Relaxed crystal structures

PdSi (Pnma), relaxed in PBE:
{"group": "Pnma", "cell": {"a": 5.637, "b": 3.453, "c": 6.186}, "sites": [["Pd", "4c", 0.0037, 0.25, 0.1911], ["Si", "4c", 0.1771, 0.25, 0.572]]}

TaPdSi (Pnma), relaxed in PBE:
{"group": "Pnma", "cell": {"a": 6.468, "b": 3.763, "c": 7.496}, "sites": [["Ta", "4c", 0.0272, 0.25, 0.6613], ["Pd", "4c", 0.1484, 0.25, 0.0641], ["Si", "4c", 0.7689, 0.25, 0.1312]]}

Hf3Pd2Si3 (Cmcm), relaxed in PBE:
{"group": "Cmcm", "cell": {"a": 3.916, "b": 10.417, "c": 13.077}, "sites": [["Hf", "8f", 0, 0.4351, 0.122], ["Hf", "4c", 0, 0.1361, 0.25], ["Pd", "8f", 0, 0.7236, 0.0854], ["Si", "8f", 0, 0.0989, 0.0421], ["Si", "4c", 0, 0.8459, 0.25]]}

Ta5Pd4Si4 (I4/m), relaxed in PBE:
{"group": "I4/m", "cell": {"a": 10.466, "c": 3.692}, "sites": [["Ta", "2a", 0, 0, 0], ["Ta", "8h", 0.3083, 0.377, 0], ["Si", "8h", 0.0606, 0.2457, 0], ["Pd", "8h", 0.8854, 0.4083, 0]]}

W5Pd4Si4 (I4/m), relaxed in PBE:
{"group": "I4/m", "cell": {"a": 10.342, "c": 3.618}, "sites": [["W", "2a", 0, 0, 0], ["W", "8h", 0.32, 0.3876, 0], ["Si", "8h", 0.0663, 0.2452, 0], ["Pd", "8h", 0.8862, 0.3987, 0]]}

Ta3Pd2Si3 (Cmcm), relaxed in PBE:
{"group": "Cmcm", "cell": {"a": 3.715, "b": 10.513, "c": 12.68}, "sites": [["Ta", "8f", 0, 0.4509, 0.1222], ["Ta", "4c", 0, 0.1173, 0.25], ["Pd", "8f", 0, 0.7293, 0.0933], ["Si", "8f", 0, 0.1016, 0.0379], ["Si", "4c", 0, 0.8546, 0.25]]}

Hf2PdSi (Amm2), relaxed in PBE:
{"group": "Amm2", "cell": {"a": 3.925, "b": 3.626, "c": 10.32}, "sites": [["Hf", "2a", 0, 0, 0.142], ["Si", "2a", 0, 0, 0.4066], ["Hf", "2b", 0.5, 0, 0.8407], ["Pd", "2b", 0.5, 0, 0.5624]]}

Ta2PdSi (I4/mcm), relaxed in PBE:
{"group": "I4/mcm", "cell": {"a": 6.464, "c": 12.394}, "sites": [["Ta", "16l", 0.163, 0.663, 0.1529], ["Pd", "4c", 0, 0, 0], ["Pd", "4a", 0, 0, 0.25], ["Si", "8h", 0.3687, 0.8687, 0]]}

Ir2PdSi (I4/mcm), relaxed in PBE:
{"group": "I4/mcm", "cell": {"a": 5.367, "c": 7.884}, "sites": [["Pd", "4a", 0, 0, 0.25], ["Si", "4b", 0, 0.5, 0.25], ["Ir", "8h", 0.1826, 0.6826, 0]]}

Ir3Pd2Si3 (Pbam), relaxed in PBE:
{"group": "Pbam", "cell": {"a": 5.482, "b": 10.544, "c": 3.902}, "sites": [["Si", "2a", 0, 0, 0], ["Si", "4h", 0.417, 0.1548, 0.5], ["Ir", "2c", 0, 0.5, 0], ["Pd", "4g", 0.1599, 0.2111, 0], ["Ir", "4h", 0.3385, 0.3912, 0.5]]}
